Relaxed surfaces of BiSbSc2O8 (P2)

Miller indices refer to the conventional cell with roughly a = 4.8 Å, b = 5.7 Å, c = 5.2 Å, beta = 92.0°. A slab's termination, or an adsorbate's site, needn't be the most stable one. Unless it was free, the lattice is the bulk crystal's, which may come from another functional.

A (101) slab (6 Bi, 48 O, 6 Sb and 12 Sc atoms), relaxed in r2SCAN+rVV10:
72
Lattice="7.2491 0 0 0 11.4183 0 0 0 25.3654" pbc="T T F"
Bi 2.77 7.71 7.025
O 2.259 0.253 7.734
O 1.806 3.679 7.721
O 1.414 9.07 7.697
O 1.637 6.346 7.886
O 3.927 9.737 8.527
Sc 2.123 2.005 8.589
O 4.025 8.274 8.802
O 4.013 5.188 8.982
O 4.117 2.313 9.12
Sb 2.082 4.919 9.144
Sb 1.933 10.35 9.05
O 7.179 2.254 9.312
Sc 5.457 3.806 9.306
O 6.783 7.877 9.391
Sc 5.799 9.487 9.437
O 0.038 10.793 9.412
O 0.008 5.003 9.58
O 2.104 0.654 10.388
O 2.196 3.49 10.62
O 2.065 6.3 10.638
O 2.196 9.252 10.633
Bi 0.023 1.014 10.881
Bi 7.233 6.646 10.88
Sc 3.728 1.947 11.047
Sc 3.593 7.644 10.956
O 5.219 0.461 11.126
O 5.044 9.186 11.245
O 5.127 3.505 11.298
O 5.166 6.326 11.429
O 0.014 10.786 12.283
O 0.287 7.987 12.408
O 0.289 2.251 12.5
O 0.007 5.131 12.465
Sc 1.678 3.82 12.635
Sb 5.287 10.513 12.643
Sb 5.303 4.804 12.722
Sc 1.663 9.529 12.73
O 3.052 7.961 12.865
O 3.333 10.84 12.9
O 3.054 2.278 12.958
O 3.326 5.077 13.082
O 5.423 0.617 13.936
O 5.546 3.477 14.121
O 5.463 9.214 14.068
O 5.371 6.17 14.24
Sc 6.861 7.656 14.318
Sc 6.997 1.935 14.409
Bi 3.356 0.936 14.485
Bi 3.318 6.723 14.484
O 1.276 0.59 14.727
O 1.145 3.543 14.732
O 1.144 9.199 14.746
O 1.237 6.364 14.977
O 3.333 10.712 15.785
Sc 4.791 3.778 15.928
O 3.806 2.168 15.975
O 3.303 5.084 15.953
O 3.41 7.963 16.053
Sc 5.133 9.515 16.059
O 6.473 8.022 16.245
Sb 1.259 10.628 16.222
Sb 1.407 4.641 16.315
O 6.576 10.897 16.383
O 6.564 2.565 16.564
O 6.662 4.028 16.838
Sc 1.218 7.715 16.776
O 1.703 0.637 17.479
O 1.082 5.962 17.631
O 1.535 9.389 17.644
O 1.927 3.361 17.669
Bi 0.571 2.001 18.34

A (101) slab (10 Bi, 80 O, 10 Sb and 20 Sc atoms), relaxed in r2SCAN+rVV10 with the first 44 atoms held:
120
Lattice="7.2491 0 0 0 11.4183 0 0 0 32.3423" pbc="T T F"
O 3.063 2.269 12.885
O 3.063 7.979 12.885
O 3.339 5.082 12.985
O 3.339 10.791 12.985
O 5.387 0.563 14.07
O 5.387 6.272 14.07
O 5.525 3.506 14.153
O 5.525 9.215 14.153
Bi 3.341 0.985 14.427
Sc 6.965 1.95 14.427
Bi 3.341 6.695 14.427
Sc 6.965 7.66 14.427
O 1.157 3.506 14.701
O 1.157 9.215 14.701
O 1.294 0.563 14.784
O 1.294 6.272 14.784
O 3.342 5.082 15.869
O 3.342 10.791 15.869
O 3.619 2.269 15.969
O 3.619 7.979 15.969
Sc 5.011 3.839 16.171
Sb 1.386 4.754 16.171
Sc 5.011 9.548 16.171
Sb 1.386 10.463 16.171
O 6.403 2.269 16.374
O 6.403 7.979 16.374
O 6.68 5.082 16.473
O 6.68 10.791 16.473
O 1.479 0.563 17.558
O 1.616 3.506 17.641
O 1.479 6.272 17.558
O 1.616 9.215 17.641
Bi 6.681 0.985 17.915
Sc 3.057 1.95 17.915
Bi 6.681 6.695 17.915
Sc 3.057 7.66 17.915
O 4.497 3.506 18.189
O 4.497 9.215 18.189
O 4.634 0.563 18.272
O 4.634 6.272 18.272
O 6.683 5.082 19.357
O 6.683 10.791 19.357
O 6.959 2.269 19.457
O 6.959 7.979 19.457
Bi 2.79 7.71 7.035
O 2.236 0.245 7.728
O 1.774 3.67 7.691
O 1.421 9.059 7.705
O 1.627 6.34 7.843
Sc 2.093 2.005 8.569
O 3.924 9.738 8.559
O 4.028 8.275 8.833
O 3.987 5.179 8.937
O 4.115 2.306 9.072
Sb 2.054 4.917 9.11
Sb 1.921 10.349 9.052
O 7.161 2.237 9.292
Sc 5.45 3.821 9.28
O 6.811 7.904 9.425
O 0.023 10.787 9.429
O 7.247 5.015 9.545
Sc 5.785 9.485 9.486
O 2.096 0.636 10.383
O 2.184 3.478 10.576
O 2.053 6.302 10.614
O 2.19 9.243 10.638
Bi 0.004 1.017 10.88
Bi 7.223 6.634 10.894
Sc 3.737 1.942 10.98
Sc 3.599 7.608 10.967
O 5.205 0.447 11.198
O 5.136 3.476 11.265
O 5.163 6.271 11.345
O 5.041 9.165 11.297
O 0.008 10.789 12.316
O 0.002 5.079 12.408
O 0.294 2.235 12.484
O 0.282 7.948 12.465
Sc 1.672 3.823 12.61
Sb 5.303 4.77 12.707
Sc 1.649 9.518 12.668
Sb 5.301 10.474 12.71
Sb 4.721 4.764 19.633
Sb 4.719 10.479 19.635
Sc 1.124 3.809 19.674
Sc 1.1 9.532 19.732
O 2.49 2.239 19.877
O 2.479 7.944 19.859
O 2.771 10.789 19.934
O 2.765 5.08 20.026
O 4.859 0.562 20.997
O 4.981 3.455 21.045
O 4.817 6.156 21.144
O 4.886 9.185 21.077
Bi 2.798 0.925 21.448
Sc 6.422 1.899 21.375
Sc 6.285 7.652 21.362
Bi 2.769 6.727 21.463
O 0.719 0.593 21.728
O 0.583 3.534 21.704
O 0.588 9.187 21.766
O 0.676 6.345 21.96
O 2.775 10.724 22.797
O 3.211 2.195 22.917
Sc 4.237 3.776 22.856
O 2.75 5.078 22.913
O 2.861 7.946 23.05
Sc 4.572 9.53 23.062
Sb 0.718 10.627 23.232
Sb 0.851 4.64 23.29
O 5.907 8.015 23.27
O 6.035 10.888 23.405
O 5.994 2.566 23.509
O 6.098 4.029 23.783
Sc 0.68 7.715 23.773
O 1.146 0.631 24.499
O 1.352 3.35 24.637
O 0.536 5.955 24.614
O 0.999 9.379 24.651
Bi 7.232 2.001 25.307
